Relaxed structures from a DFT study of these cases:
- an N vacancy with added H near the interface of pseudomorphic Al0.25Ga0.75N on GaN(0001)
- an N vacancy near the interface of pseudomorphic Al0.25Ga0.75N on GaN(0001)

They can include metastable forms and reference structures, such as a clean host or a free molecule. Learned potentials proposed many of the starting structures, and made any amorphous part.

A periodic cell (Al20Ga140HN159, charge +4), relaxed in r2SCAN:
320
Lattice="12.7344 0 0 0 11.0283 0 0 0 25.7721" pbc="T T T"
N -0.001 1.841 0.722
N 3.185 1.84 0.678
N 6.37 1.84 0.717
N 9.551 1.838 0.671
N 1.591 4.594 0.729
N 4.777 4.593 0.725
N 7.958 4.595 0.717
N 11.146 4.593 0.723
N 0.002 7.352 0.677
N 3.183 7.354 0.724
N 6.369 7.353 0.672
N 9.551 7.355 0.716
N 1.594 10.108 0.716
N 4.776 10.108 0.716
N 7.962 10.108 0.716
N 11.141 10.108 0.716
Ga 1.596 0.92 1.32
Ga 4.775 0.92 1.321
Ga 7.966 0.92 1.325
Ga 11.135 0.92 1.323
Ga 0 3.676 1.342
Ga 3.184 3.671 1.331
Ga 6.371 3.674 1.335
Ga 9.55 3.668 1.323
Ga 1.587 6.437 1.329
Ga 4.784 6.438 1.323
Ga 7.956 6.436 1.324
Ga 11.145 6.438 1.322
Ga -0.001 9.187 1.323
Ga 3.185 9.194 1.334
Ga 6.37 9.185 1.324
Ga 9.551 9.19 1.337
N 1.592 0.915 3.288
N 4.779 0.918 3.289
N 7.962 0.919 3.292
N 11.137 0.918 3.29
N 0 3.676 3.318
N 3.183 3.674 3.314
N 6.371 3.674 3.3
N 9.549 3.671 3.29
N 1.589 6.434 3.31
N 4.782 6.437 3.292
N 7.959 6.433 3.291
N 11.141 6.436 3.29
N 3.185 9.195 3.297
N 6.37 9.189 3.29
N 9.55 9.19 3.299
N 12.733 9.191 3.291
Ga 3.186 1.821 3.891
Ga 6.372 1.833 3.901
Ga 9.549 1.837 3.909
Ga 12.731 1.823 3.892
Ga 1.59 4.597 3.904
Ga 4.787 4.601 3.891
Ga 7.963 4.598 3.901
Ga 11.13 4.601 3.893
Ga 3.192 7.36 3.89
Ga 6.375 7.356 3.905
Ga 9.548 7.354 3.905
Ga 12.724 7.36 3.898
Ga 1.59 10.107 3.902
Ga 4.782 10.108 3.902
Ga 7.96 10.11 3.906
Ga 11.139 10.109 3.905
N 3.187 1.812 5.867
N 6.371 1.835 5.879
N 9.55 1.838 5.882
N 12.73 1.818 5.871
N 1.588 4.597 5.947
N 4.792 4.602 5.878
N 7.963 4.599 5.879
N 11.125 4.603 5.872
N 3.195 7.367 5.87
N 6.374 7.355 5.876
N 9.55 7.352 5.878
N 12.721 7.363 5.876
N 1.59 10.107 5.878
N 4.783 10.107 5.877
N 7.961 10.109 5.879
N 11.138 10.107 5.879
Ga 3.225 3.64 6.401
Ga 12.68 3.644 6.419
Ga 1.592 6.493 6.424
Ga 1.589 0.909 6.485
Ga 4.788 0.908 6.484
Ga 7.963 0.912 6.491
Ga 11.131 0.908 6.49
Ga 6.387 3.668 6.467
Ga 9.542 3.671 6.488
Ga 7.962 6.437 6.489
Ga 11.133 6.439 6.489
Ga 4.785 6.451 6.469
Ga 3.188 9.207 6.485
Ga 6.375 9.19 6.49
Ga 9.547 9.188 6.492
Ga 12.727 9.202 6.491
N 3.201 3.65 8.431
N 1.591 0.919 8.466
N 4.779 0.918 8.464
N 7.961 0.915 8.468
N 11.141 0.917 8.466
N 6.38 3.667 8.469
N 9.553 3.674 8.468
N 12.707 3.657 8.458
Ga 1.585 4.591 8.542
N 4.774 6.443 8.453
N 7.959 6.434 8.466
N 11.144 6.433 8.468
N 1.597 6.46 8.466
N 0 9.191 8.467
N 3.183 9.203 8.466
N 6.37 9.187 8.464
N 9.55 9.185 8.466
Ga 4.801 4.595 8.943
Ga 3.186 1.813 9.061
Ga 6.374 1.823 9.066
Ga 9.549 1.834 9.081
Ga 12.731 1.815 9.069
Ga 7.969 4.604 9.062
Ga 11.128 4.607 9.066
Ga 3.199 7.38 9.06
Ga 6.376 7.356 9.081
Ga 9.547 7.355 9.09
Ga 12.718 7.363 9.071
Ga 1.586 10.109 9.086
Ga 4.788 10.106 9.074
Ga 7.961 10.104 9.083
Ga 11.135 10.105 9.076
H 3.525 5.182 10.619
N 0.006 1.822 11.047
N 3.184 1.789 11.041
N 6.357 1.829 11.05
N 7.962 4.617 11.041
N 11.141 4.614 11.044
N 4.403 4.758 10.95
N 12.716 7.359 11.043
N 4.796 10.095 11.045
N 11.128 10.106 11.046
N 9.547 1.846 11.053
N 6.37 7.346 11.052
N 9.553 7.341 11.058
N 3.188 7.386 11.052
N 1.579 10.116 11.059
N 7.958 10.102 11.052
Ga 1.58 0.898 11.735
Ga 4.812 0.852 11.723
Ga 7.985 0.881 11.71
Ga 11.1 0.879 11.71
Ga 9.538 3.672 11.707
Ga 11.128 6.449 11.731
Ga 7.962 6.455 11.721
Ga 6.387 9.185 11.713
Ga 9.542 9.178 11.698
Ga 12.702 9.242 11.714
Ga 3.196 9.263 11.703
Ga 6.627 3.537 11.781
Ga 12.419 3.49 11.814
Ga 4.799 6.545 11.774
Ga 1.581 6.842 11.843
Ga 3.495 3.39 11.902
N 0.002 3.676 13.642
N 6.352 3.681 13.633
N 3.183 9.191 13.638
N 9.55 9.194 13.636
N 1.623 0.933 13.673
N 4.739 0.935 13.663
N 7.985 0.945 13.657
N 11.114 0.942 13.656
N 3.195 3.621 13.712
N 9.55 3.648 13.653
N 1.565 6.46 13.676
N 4.812 6.46 13.687
N 7.928 6.454 13.666
N 11.172 6.454 13.669
N 6.368 9.156 13.662
N 12.732 9.152 13.659
Ga 0.001 1.804 14.335
Al 3.178 1.787 14.346
Ga 6.365 1.814 14.327
Al 9.548 1.839 14.291
Ga 1.585 4.599 14.308
Ga 4.798 4.628 14.349
Ga 7.974 4.619 14.325
Ga 11.118 4.62 14.333
Ga 3.211 7.378 14.349
Al 6.387 7.368 14.309
Ga 9.545 7.367 14.312
Al 12.701 7.367 14.32
Ga 1.587 10.098 14.319
Ga 4.783 10.098 14.318
Ga 7.962 10.111 14.307
Ga 11.133 10.108 14.31
N 3.184 1.832 16.197
N 9.552 1.841 16.165
N 6.366 1.876 16.248
N 1.563 4.578 16.226
N 7.927 4.577 16.246
N 11.175 4.578 16.249
N 0.001 7.352 16.18
N 6.37 7.354 16.179
N 9.552 7.389 16.245
N 1.623 10.09 16.249
N 4.745 10.091 16.248
N 7.99 10.094 16.242
N 11.113 10.093 16.243
N 0.002 1.875 16.252
N 4.81 4.579 16.257
N 3.185 7.389 16.261
Ga 1.595 0.916 16.894
Ga 4.774 0.917 16.892
Ga 7.971 0.922 16.876
Ga 11.13 0.922 16.879
Al 0 3.676 16.872
Ga 3.184 3.666 16.886
Al 6.372 3.673 16.88
Ga 9.55 3.663 16.881
Ga 1.583 6.439 16.885
Ga 4.791 6.445 16.894
Ga 7.955 6.441 16.883
Ga 11.145 6.441 16.885
Al 3.184 9.197 16.881
Ga 6.372 9.186 16.881
Al 9.55 9.193 16.868
Ga 12.732 9.187 16.883
N 0.003 3.678 18.743
N 6.368 3.677 18.749
N 9.552 9.191 18.743
N 1.624 0.938 18.822
N 4.745 0.938 18.821
N 7.993 0.94 18.811
N 11.11 0.94 18.813
N 3.183 3.64 18.814
N 9.552 3.639 18.813
N 1.56 6.45 18.814
N 4.809 6.453 18.821
N 7.928 6.452 18.815
N 11.176 6.452 18.816
N 0.001 9.153 18.816
N 3.184 9.192 18.751
N 6.368 9.153 18.815
Ga -0.001 1.847 19.439
Al 3.185 1.838 19.436
Ga 6.371 1.845 19.44
Al 9.552 1.839 19.432
Ga 1.586 4.592 19.442
Ga 4.783 4.592 19.442
Ga 7.955 4.593 19.439
Ga 11.15 4.592 19.437
Al 0 7.353 19.434
Ga 3.184 7.361 19.441
Al 6.37 7.354 19.436
Ga 9.552 7.362 19.437
Ga 1.598 10.105 19.443
Ga 4.771 10.105 19.442
Ga 7.967 10.107 19.435
Ga 11.136 10.106 19.436
N 3.185 1.84 21.312
N 9.552 1.839 21.309
N 0.002 7.352 21.311
N 6.368 7.353 21.312
N 0.001 1.878 21.38
N 6.369 1.876 21.381
N 1.56 4.577 21.382
N 4.808 4.576 21.382
N 7.928 4.576 21.38
N 11.177 4.577 21.379
N 3.184 7.39 21.382
N 9.553 7.391 21.379
N 1.625 10.091 21.384
N 4.744 10.091 21.383
N 7.993 10.091 21.377
N 11.111 10.091 21.378
Ga 1.599 0.925 21.991
Ga 4.769 0.924 21.991
Ga 7.968 0.923 21.989
Ga 11.136 0.923 21.989
Al 0.001 3.677 21.992
Ga 3.184 3.669 21.993
Al 6.368 3.677 21.991
Ga 9.552 3.668 21.989
Ga 1.585 6.438 21.993
Ga 4.784 6.438 21.992
Ga 7.954 6.438 21.989
Ga 11.15 6.438 21.99
Ga 0 9.182 21.99
Al 3.185 9.19 21.991
Ga 6.369 9.183 21.989
Al 9.552 9.191 21.988
N 1.627 0.94 23.942
N 4.741 0.94 23.941
N 7.995 0.939 23.938
N 11.109 0.94 23.939
N 3.184 3.637 23.944
N 9.552 3.637 23.939
N 0.001 3.677 23.88
N 6.367 3.677 23.878
N 1.558 6.452 23.943
N 4.81 6.453 23.942
N 7.926 6.453 23.938
N 11.178 6.453 23.94
N 0 9.149 23.94
N 3.184 9.189 23.878
N 6.369 9.151 23.938
N 9.552 9.191 23.875
Ga 0 1.843 24.537
Al 3.185 1.839 24.547
Ga 6.369 1.842 24.534
Al 9.552 1.838 24.543
Ga 1.589 4.593 24.54
Ga 4.78 4.593 24.538
Ga 7.957 4.594 24.534
Ga 11.147 4.593 24.537
Al 0.001 7.352 24.546
Ga 3.184 7.356 24.538
Al 6.369 7.353 24.544
Ga 9.551 7.358 24.533
Ga 1.596 10.107 24.533
Ga 4.774 10.107 24.533
Ga 7.964 10.108 24.534
Ga 11.139 10.107 24.534

A periodic cell (Al20Ga140HN159, charge +4), relaxed in r2SCAN:
320
Lattice="12.7344 0 0 0 11.0283 0 0 0 25.7721" pbc="T T T"
N 3.184 1.837 0.672
N 6.37 1.837 0.712
N 9.55 1.836 0.669
N 12.731 1.839 0.719
N 1.589 4.595 0.733
N 4.778 4.594 0.727
N 7.96 4.592 0.712
N 11.143 4.59 0.718
N 0.003 7.348 0.682
N 6.367 7.349 0.676
N 3.182 7.352 0.735
N 9.55 7.354 0.712
N 1.595 10.106 0.722
N 4.772 10.106 0.722
N 7.963 10.108 0.712
N 11.138 10.108 0.713
Ga 1.595 0.923 1.314
Ga 4.775 0.923 1.314
Ga 7.965 0.919 1.321
Ga 11.133 0.919 1.32
Ga 3.184 3.666 1.319
Ga 6.375 3.671 1.326
Ga 9.548 3.666 1.321
Ga 12.728 3.673 1.334
Ga 1.587 6.435 1.333
Ga 4.783 6.436 1.325
Ga 7.959 6.431 1.316
Ga 11.14 6.433 1.314
Ga 3.184 9.191 1.338
Ga 6.373 9.185 1.314
Ga 9.549 9.189 1.333
Ga 12.728 9.188 1.313
N 1.591 0.923 3.282
N 4.779 0.925 3.281
N 7.963 0.918 3.288
N 11.135 0.918 3.288
N 3.183 3.666 3.298
N 6.378 3.67 3.288
N 9.548 3.671 3.289
N 12.728 3.674 3.309
N 1.593 6.435 3.337
N 4.78 6.436 3.314
N 7.963 6.429 3.282
N 11.136 6.431 3.282
N 3.185 9.192 3.323
N 6.376 9.191 3.279
N 9.55 9.188 3.296
N 12.725 9.194 3.28
Ga 3.187 1.821 3.894
Ga 6.376 1.835 3.902
Ga 9.548 1.837 3.91
Ga 12.726 1.825 3.892
Ga 1.59 4.574 3.886
Ga 4.79 4.579 3.871
Ga 7.963 4.595 3.904
Ga 11.127 4.599 3.893
Ga 3.196 7.358 3.897
Ga 6.391 7.362 3.886
Ga 9.547 7.353 3.902
Ga 12.706 7.367 3.878
Ga 1.573 10.118 3.881
Ga 4.799 10.12 3.882
Ga 7.964 10.113 3.905
Ga 11.133 10.112 3.905
N 4.798 4.565 5.846
N 3.187 1.815 5.873
N 6.378 1.836 5.875
N 9.549 1.84 5.881
N 12.722 1.821 5.871
N 1.587 4.565 5.915
N 7.961 4.6 5.878
N 11.125 4.604 5.873
N 6.402 7.365 5.853
N 9.55 7.356 5.875
N 12.694 7.374 5.853
N 1.563 10.13 5.854
N 4.808 10.129 5.852
N 7.963 10.11 5.876
N 11.134 10.109 5.878
N 3.198 7.363 5.997
Ga 1.516 6.435 6.337
Ga 3.231 3.64 6.426
Ga 12.673 3.641 6.432
Ga 4.88 6.382 6.402
Ga 3.187 9.311 6.401
Ga 1.58 0.928 6.494
Ga 4.799 0.925 6.496
Ga 7.964 0.913 6.5
Ga 11.124 0.909 6.497
Ga 6.394 3.659 6.496
Ga 9.538 3.671 6.497
Ga 7.977 6.433 6.499
Ga 11.119 6.437 6.496
Ga 6.383 9.194 6.494
Ga 9.545 9.19 6.498
Ga 12.718 9.207 6.492
Ga 3.213 7.376 8.304
N 1.565 6.443 8.416
N 4.817 6.409 8.411
N 3.183 9.247 8.412
N 1.589 0.919 8.47
N 4.779 0.919 8.467
N 7.957 0.916 8.468
N 11.139 0.917 8.469
N 3.207 3.662 8.455
N 6.365 3.675 8.47
N 9.549 3.675 8.468
N 12.708 3.662 8.467
N 7.959 6.435 8.467
N 11.145 6.434 8.47
N 0.002 9.19 8.466
N 6.366 9.185 8.461
N 9.547 9.187 8.468
Ga 1.59 4.58 8.592
Ga 3.187 1.814 9.079
Ga 6.375 1.833 9.096
Ga 9.543 1.835 9.093
Ga 12.726 1.814 9.084
Ga 4.788 4.597 9.08
Ga 7.96 4.601 9.086
Ga 11.118 4.605 9.083
Ga 6.379 7.361 9.098
Ga 9.544 7.356 9.1
Ga 12.716 7.365 9.077
Ga 1.581 10.108 9.096
Ga 4.794 10.109 9.086
Ga 7.959 10.109 9.098
Ga 11.13 10.107 9.085
H 3.103 7.271 10.287
N 3.177 1.823 11.047
N 12.716 7.344 11.046
N 4.783 10.097 11.049
N 11.131 10.097 11.05
N 0.001 1.816 11.053
N 6.366 1.836 11.061
N 9.547 1.838 11.056
N 4.77 4.61 11.051
N 7.957 4.61 11.05
N 11.13 4.608 11.053
N 6.356 7.343 11.056
N 9.55 7.344 11.062
N 1.59 10.107 11.064
N 7.95 10.103 11.06
N 3.184 7.334 11.291
Ga 1.589 0.912 11.738
Ga 4.82 0.878 11.72
Ga 7.959 0.904 11.716
Ga 11.091 0.874 11.718
Ga 6.421 3.661 11.707
Ga 9.494 3.663 11.718
Ga 7.96 6.441 11.719
Ga 11.11 6.439 11.741
Ga 6.378 9.177 11.722
Ga 9.532 9.18 11.706
Ga 12.705 9.241 11.726
Ga 3.51 3.48 11.845
Ga 12.403 3.483 11.825
Ga 4.845 6.409 11.789
Ga 3.203 9.284 11.754
Ga 1.508 6.79 11.935
N 6.361 3.674 13.639
N 9.548 9.189 13.642
N 1.621 0.927 13.675
N 4.74 0.933 13.662
N 7.988 0.936 13.663
N 11.113 0.934 13.662
N 3.188 3.633 13.683
N 9.552 3.64 13.662
N 12.731 3.671 13.651
N 4.815 6.444 13.708
N 7.925 6.449 13.667
N 1.546 6.451 13.748
N 11.169 6.451 13.677
N -0.001 9.143 13.668
N 3.182 9.19 13.67
N 6.364 9.151 13.669
Al 3.181 1.798 14.324
Ga 6.373 1.833 14.313
Al 9.544 1.834 14.294
Ga 12.733 1.798 14.339
Ga 1.588 4.577 14.327
Ga 7.957 4.598 14.315
Ga 11.111 4.613 14.34
Al 6.384 7.359 14.314
Ga 9.535 7.359 14.316
Ga 1.585 10.098 14.334
Ga 4.789 10.107 14.329
Ga 7.958 10.11 14.309
Ga 11.127 10.104 14.316
Ga 4.81 4.604 14.358
Ga 3.224 7.367 14.367
Al 12.685 7.366 14.355
N 3.182 1.833 16.186
N 9.551 1.836 16.171
N 6.365 1.871 16.247
N 1.56 4.569 16.244
N 7.926 4.573 16.249
N 6.368 7.35 16.186
N 12.727 7.352 16.208
N 7.989 10.089 16.247
N 11.111 10.089 16.25
N -0.001 1.87 16.257
N 4.805 4.572 16.271
N 11.173 4.575 16.258
N 3.184 7.385 16.277
N 9.549 7.384 16.251
N 1.619 10.088 16.262
N 4.744 10.089 16.259
Ga 1.597 0.918 16.893
Ga 4.774 0.919 16.887
Ga 7.966 0.918 16.874
Ga 11.127 0.918 16.881
Ga 3.183 3.66 16.892
Al 6.373 3.667 16.879
Ga 9.544 3.66 16.881
Al 12.73 3.671 16.879
Ga 1.581 6.433 16.892
Ga 4.791 6.437 16.899
Ga 7.952 6.433 16.883
Ga 11.137 6.436 16.896
Al 3.184 9.194 16.887
Ga 6.371 9.182 16.884
Al 9.547 9.188 16.871
Ga 12.728 9.188 16.896
N 9.55 9.187 18.748
N 1.624 0.935 18.825
N 4.742 0.935 18.822
N 7.991 0.935 18.813
N 11.109 0.935 18.817
N 3.181 3.635 18.823
N 9.55 3.635 18.817
N 0 3.674 18.751
N 6.367 3.672 18.753
N 1.558 6.446 18.824
N 4.808 6.448 18.829
N 7.925 6.448 18.82
N 11.173 6.448 18.827
N 6.366 9.149 18.821
N 3.182 9.188 18.759
N 12.733 9.15 18.828
Al 3.184 1.834 19.439
Ga 6.369 1.841 19.438
Al 9.549 1.834 19.431
Ga 12.732 1.842 19.44
Ga 1.584 4.587 19.445
Ga 4.783 4.587 19.442
Ga 7.953 4.588 19.438
Ga 11.147 4.587 19.44
Al 12.733 7.349 19.439
Ga 3.183 7.356 19.444
Al 6.369 7.35 19.437
Ga 9.547 7.358 19.439
Ga 1.597 10.102 19.446
Ga 4.77 10.102 19.441
Ga 7.965 10.103 19.434
Ga 11.133 10.103 19.439
N 3.183 1.836 21.317
N 9.55 1.835 21.309
N 0.001 7.348 21.317
N 6.366 7.349 21.316
N -0.001 1.873 21.384
N 6.367 1.873 21.382
N 1.559 4.573 21.388
N 4.806 4.573 21.386
N 7.926 4.573 21.383
N 11.175 4.572 21.384
N 3.182 7.386 21.388
N 9.55 7.387 21.384
N 1.624 10.088 21.389
N 4.742 10.087 21.386
N 7.991 10.087 21.38
N 11.109 10.088 21.384
Ga 1.597 0.92 21.991
Ga 4.769 0.919 21.989
Ga 7.966 0.92 21.985
Ga 11.134 0.92 21.986
Al -0.001 3.673 21.992
Ga 3.183 3.666 21.993
Al 6.367 3.673 21.988
Ga 9.55 3.664 21.986
Ga 1.584 6.434 21.994
Ga 4.782 6.434 21.992
Ga 7.952 6.434 21.988
Ga 11.149 6.434 21.989
Al 3.183 9.187 21.992
Ga 6.367 9.18 21.989
Al 9.549 9.188 21.986
Ga 12.733 9.179 21.991
N 1.625 0.936 23.944
N 4.74 0.936 23.941
N 7.994 0.937 23.936
N 11.107 0.937 23.938
N 3.182 3.636 23.947
N 9.551 3.633 23.938
N 0.001 3.674 23.882
N 6.365 3.674 23.878
N 1.558 6.45 23.948
N 4.808 6.451 23.947
N 7.923 6.451 23.94
N 11.178 6.45 23.943
N 0 9.147 23.945
N 6.366 9.148 23.942
N 3.183 9.185 23.883
N 9.55 9.188 23.874
Al 3.184 1.836 24.541
Ga 6.369 1.839 24.528
Al 9.55 1.836 24.54
Ga 12.732 1.84 24.532
Ga 1.587 4.591 24.539
Ga 4.78 4.591 24.536
Ga 7.956 4.59 24.528
Ga 11.144 4.59 24.532
Al 0 7.349 24.547
Al 6.367 7.349 24.543
Ga 3.183 7.353 24.539
Ga 9.55 7.355 24.528
Ga 1.596 10.104 24.533
Ga 4.771 10.104 24.533
Ga 7.964 10.106 24.529
Ga 11.136 10.106 24.529

A periodic cell (Al20Ga140HN159, charge +4), relaxed in r2SCAN:
320
Lattice="12.7344 0 0 0 11.0283 0 0 0 25.7721" pbc="T T T"
N 3.183 1.842 0.678
N 6.367 1.841 0.716
N 9.548 1.839 0.671
N 12.732 1.843 0.723
N 1.589 4.596 0.729
N 4.774 4.595 0.722
N 7.955 4.597 0.715
N 11.143 4.595 0.723
N 0 7.354 0.68
N 3.18 7.356 0.724
N 6.366 7.355 0.67
N 9.548 7.357 0.717
N 1.591 10.111 0.718
N 4.773 10.111 0.716
N 7.959 10.111 0.716
N 11.139 10.11 0.718
Ga 1.595 0.923 1.323
Ga 4.772 0.923 1.323
Ga 7.962 0.923 1.325
Ga 11.132 0.923 1.323
Ga 3.183 3.673 1.33
Ga 6.368 3.676 1.334
Ga 9.545 3.671 1.322
Ga 12.732 3.678 1.342
Ga 1.585 6.438 1.331
Ga 4.782 6.439 1.321
Ga 7.952 6.438 1.323
Ga 11.142 6.439 1.322
Ga 3.183 9.196 1.334
Ga 6.367 9.187 1.325
Ga 9.547 9.193 1.336
Ga 12.732 9.19 1.324
N 1.591 0.92 3.292
N 4.776 0.921 3.29
N 7.958 0.921 3.291
N 11.134 0.921 3.291
N 3.182 3.676 3.311
N 6.368 3.676 3.296
N 9.544 3.673 3.289
N 12.733 3.678 3.318
N 1.588 6.435 3.315
N 4.781 6.438 3.288
N 7.954 6.435 3.289
N 11.138 6.438 3.292
N 3.184 9.198 3.297
N 6.366 9.19 3.291
N 9.547 9.193 3.298
N 12.731 9.194 3.294
Ga 3.186 1.828 3.897
Ga 6.368 1.839 3.905
Ga 9.544 1.839 3.908
Ga 12.729 1.827 3.894
Ga 1.591 4.594 3.904
Ga 4.785 4.603 3.892
Ga 7.956 4.599 3.903
Ga 11.126 4.599 3.889
Ga 3.197 7.362 3.888
Ga 6.37 7.357 3.908
Ga 9.541 7.357 3.901
Ga 12.721 7.361 3.895
Ga 1.591 10.111 3.901
Ga 4.78 10.112 3.904
Ga 7.955 10.113 3.906
Ga 11.134 10.112 3.902
N 3.186 1.821 5.875
N 6.366 1.841 5.878
N 9.544 1.839 5.88
N 12.727 1.821 5.876
N 1.59 4.592 5.948
N 4.79 4.606 5.87
N 7.954 4.601 5.876
N 11.12 4.598 5.869
N 3.203 7.369 5.866
N 6.368 7.356 5.879
N 9.541 7.356 5.873
N 12.718 7.365 5.88
N 1.592 10.112 5.881
N 4.781 10.111 5.878
N 7.956 10.112 5.877
N 11.133 10.112 5.88
Ga 3.237 3.648 6.421
Ga 12.679 3.65 6.421
Ga 1.602 6.489 6.401
Ga 1.591 0.917 6.486
Ga 4.788 0.913 6.489
Ga 7.953 0.916 6.492
Ga 11.124 0.915 6.488
Ga 6.376 3.675 6.489
Ga 9.529 3.672 6.484
Ga 4.786 6.441 6.486
Ga 7.954 6.436 6.491
Ga 11.118 6.434 6.468
Ga 3.192 9.206 6.485
Ga 6.371 9.191 6.492
Ga 9.539 9.191 6.489
Ga 12.726 9.213 6.469
N 1.604 6.464 8.43
N 1.589 0.926 8.471
N 4.775 0.922 8.465
N 7.952 0.917 8.465
N 11.136 0.923 8.468
N 3.209 3.664 8.456
N 6.362 3.678 8.468
N 9.536 3.672 8.46
N 12.704 3.669 8.47
Ga 1.595 4.594 8.544
N 4.775 6.437 8.467
N 7.957 6.436 8.465
N 11.131 6.429 8.451
N -0.001 9.209 8.469
N 3.184 9.198 8.47
N 6.368 9.19 8.464
N 9.546 9.189 8.468
Ga 12.719 7.375 8.942
Ga 3.189 1.825 9.065
Ga 6.369 1.838 9.085
Ga 9.533 1.835 9.077
Ga 12.727 1.822 9.069
Ga 4.79 4.609 9.07
Ga 7.95 4.603 9.075
Ga 11.101 4.596 9.059
Ga 3.204 7.366 9.062
Ga 6.373 7.36 9.086
Ga 9.539 7.356 9.083
Ga 1.599 10.115 9.07
Ga 4.79 10.113 9.074
Ga 7.953 10.111 9.089
Ga 11.125 10.113 9.06
H 0.116 5.98 10.618
N 0.043 6.956 10.942
N 3.182 1.833 11.04
N 9.532 1.833 11.046
N 4.771 4.62 11.048
N 7.952 4.614 11.045
N 11.1 4.585 11.048
N 3.223 7.376 11.045
N 4.798 10.116 11.044
N 11.126 10.093 11.041
N 6.365 1.846 11.056
N 12.729 1.807 11.051
N 9.548 7.348 11.056
N 6.366 7.355 11.051
N 1.602 10.113 11.056
N 7.958 10.108 11.056
Ga 1.609 0.946 11.731
Ga 4.823 0.887 11.714
Ga 7.946 0.905 11.71
Ga 11.069 0.896 11.709
Ga 6.412 3.672 11.699
Ga 9.47 3.651 11.711
Ga 4.811 6.449 11.732
Ga 7.943 6.443 11.711
Ga 6.383 9.184 11.71
Ga 9.521 9.176 11.707
Ga 3.237 9.253 11.71
Ga 3.513 3.494 11.832
Ga 12.383 3.471 11.825
Ga 11.034 6.4 11.776
Ga 12.721 9.482 11.799
Ga 1.682 6.846 11.904
N 6.361 3.681 13.634
N 12.73 3.676 13.644
N 3.188 9.188 13.64
N 9.547 9.19 13.641
N 1.621 0.93 13.668
N 4.74 0.941 13.658
N 7.986 0.94 13.659
N 11.112 0.933 13.655
N 3.186 3.639 13.671
N 9.549 3.64 13.657
N 1.57 6.471 13.709
N 4.809 6.456 13.672
N 7.927 6.452 13.662
N 11.164 6.452 13.684
N 0.004 9.142 13.654
N 6.367 9.157 13.661
Ga 0 1.803 14.337
Al 3.185 1.809 14.319
Ga 6.371 1.841 14.308
Al 9.539 1.837 14.293
Ga 1.593 4.589 14.306
Ga 4.809 4.619 14.339
Ga 7.954 4.602 14.312
Ga 11.107 4.606 14.343
Al 6.379 7.362 14.296
Ga 9.525 7.364 14.325
Al 12.699 7.353 14.328
Ga 1.618 10.105 14.333
Ga 4.793 10.114 14.315
Ga 7.952 10.116 14.307
Ga 11.106 10.111 14.328
Ga 3.24 7.377 14.366
N 3.181 1.84 16.178
N 9.552 1.839 16.167
N 6.365 1.877 16.242
N 1.558 4.58 16.225
N 7.926 4.578 16.244
N 6.366 7.354 16.172
N 12.731 7.357 16.182
N 4.743 10.095 16.246
N 7.99 10.094 16.243
N 11.113 10.092 16.248
N -0.001 1.875 16.25
N 4.804 4.581 16.255
N 11.172 4.579 16.255
N 3.188 7.393 16.272
N 9.548 7.39 16.253
N 1.622 10.092 16.252
Ga 1.599 0.925 16.89
Ga 4.774 0.925 16.881
Ga 7.964 0.923 16.873
Ga 11.127 0.926 16.883
Ga 3.184 3.67 16.882
Al 6.37 3.674 16.873
Ga 9.542 3.664 16.881
Al 12.732 3.679 16.873
Ga 1.583 6.44 16.885
Ga 4.794 6.441 16.895
Ga 7.948 6.438 16.881
Ga 11.14 6.442 16.89
Al 3.188 9.2 16.886
Ga 6.369 9.185 16.877
Al 9.544 9.193 16.874
Ga 12.732 9.188 16.891
N 0.001 3.679 18.743
N 6.366 3.679 18.746
N 9.55 9.193 18.746
N 1.623 0.94 18.818
N 4.741 0.941 18.814
N 7.991 0.941 18.81
N 11.109 0.941 18.814
N 3.18 3.642 18.812
N 9.55 3.64 18.814
N 1.557 6.452 18.814
N 4.808 6.454 18.823
N 7.925 6.454 18.815
N 11.174 6.454 18.819
N -0.001 9.155 18.819
N 3.182 9.195 18.754
N 6.366 9.155 18.813
Al 3.184 1.841 19.434
Ga 6.368 1.848 19.436
Al 9.548 1.84 19.433
Ga 12.732 1.849 19.439
Ga 1.584 4.593 19.442
Ga 4.782 4.592 19.439
Ga 7.951 4.594 19.437
Ga 11.147 4.593 19.438
Al -0.001 7.354 19.437
Ga 3.183 7.362 19.441
Al 6.368 7.356 19.436
Ga 9.548 7.363 19.438
Ga 1.597 10.108 19.444
Ga 4.771 10.109 19.439
Ga 7.964 10.11 19.434
Ga 11.133 10.108 19.44
N 3.182 1.842 21.311
N 9.55 1.84 21.309
N 0 7.354 21.312
N 6.366 7.355 21.312
N -0.001 1.879 21.38
N 6.366 1.878 21.378
N 1.558 4.579 21.382
N 4.806 4.578 21.381
N 7.925 4.578 21.379
N 11.175 4.578 21.38
N 3.181 7.392 21.382
N 9.55 7.392 21.38
N 1.623 10.094 21.384
N 4.741 10.093 21.381
N 7.991 10.093 21.377
N 11.109 10.093 21.381
Ga 1.597 0.927 21.992
Ga 4.767 0.926 21.989
Ga 7.965 0.925 21.987
Ga 11.134 0.926 21.99
Ga 3.182 3.671 21.992
Al 6.366 3.678 21.989
Ga 9.549 3.67 21.989
Al 12.733 3.679 21.992
Ga 1.584 6.439 21.993
Ga 4.781 6.439 21.99
Ga 7.951 6.439 21.989
Ga 11.148 6.439 21.991
Al 3.183 9.193 21.991
Ga 6.367 9.185 21.989
Al 9.549 9.193 21.988
Ga 12.732 9.184 21.992
N 1.625 0.942 23.942
N 4.739 0.942 23.939
N 7.992 0.941 23.937
N 11.107 0.942 23.94
N 3.181 3.639 23.943
N 9.55 3.639 23.939
N -0.001 3.679 23.88
N 6.365 3.679 23.876
N 1.556 6.454 23.944
N 4.808 6.455 23.941
N 7.923 6.455 23.938
N 11.176 6.455 23.942
N 3.182 9.192 23.878
N 6.366 9.153 23.938
N 9.549 9.193 23.875
N 12.732 9.152 23.942
Al 3.183 1.841 24.547
Ga 6.366 1.844 24.533
Al 9.549 1.84 24.543
Ga 12.732 1.845 24.537
Ga 1.587 4.595 24.54
Ga 4.778 4.595 24.536
Ga 7.954 4.596 24.533
Ga 11.144 4.595 24.537
Al -0.001 7.354 24.548
Ga 3.182 7.359 24.538
Al 6.366 7.355 24.542
Ga 9.549 7.359 24.534
Ga 1.594 10.109 24.534
Ga 4.771 10.11 24.533
Ga 7.961 10.11 24.534
Ga 11.136 10.109 24.534
